Relaxed surfaces of DyBi2O4Cl (P4/mmm)

Miller indices refer to the conventional cell with roughly a = 3.8 Å, c = 8.9 Å. A slab's termination, or an adsorbate's site, needn't be the most stable one. Unless it was free, the lattice is the bulk crystal's, which may come from another functional.

A (001) slab (8 Bi, 4 Cl, 4 Dy and 16 O atoms), relaxed in r2SCAN:
32
Lattice="5.4554 0 0 0 5.4554 0 0 0 33.2927" pbc="T T F"
Cl 0 0 8.009
Bi 2.728 0 9.668
Bi 0 2.728 9.668
O 1.378 1.378 10.784
O 4.077 1.378 10.784
O 1.378 4.077 10.784
O 4.077 4.077 10.784
Dy 0 0 12.148
Dy 2.728 2.728 12.173
O 1.36 1.36 13.537
O 4.095 1.36 13.537
O 1.36 4.095 13.537
O 4.095 4.095 13.537
Bi 2.728 0 14.647
Bi 0 2.728 14.647
Cl 2.728 2.728 16.637
Cl 0 0 16.656
Bi 2.728 0 18.646
Bi 0 2.728 18.646
O 1.367 1.367 19.755
O 4.088 1.367 19.755
O 1.367 4.088 19.755
O 4.088 4.088 19.755
Dy 0 0 21.12
Dy 2.728 2.728 21.144
O 1.349 1.349 22.509
O 4.106 1.349 22.509
O 1.349 4.106 22.509
O 4.106 4.106 22.509
Bi 2.728 0 23.625
Bi 0 2.728 23.625
Cl 2.728 2.728 25.283

A (001) slab (4 Bi, 2 Cl, 2 Dy and 8 O atoms), relaxed in r2SCAN with the first 6 atoms held:
16
Lattice="3.8576 0 0 0 3.8576 0 0 0 31.2914" pbc="T T F"
Dy 0 0 12.158
O 1.929 0 13.535
O 0 1.929 13.535
Bi 1.929 1.929 14.645
Cl 0 0 16.646
Bi 1.929 1.929 18.648
Cl 0 0 8.171
Bi 1.929 1.929 9.667
O 1.929 0 10.854
O 0 1.929 10.854
O 1.929 0 19.801
O 0 1.929 19.801
Dy 0 0 21.092
O 1.929 0 22.564
O 0 1.929 22.564
Bi 1.929 1.929 23.589
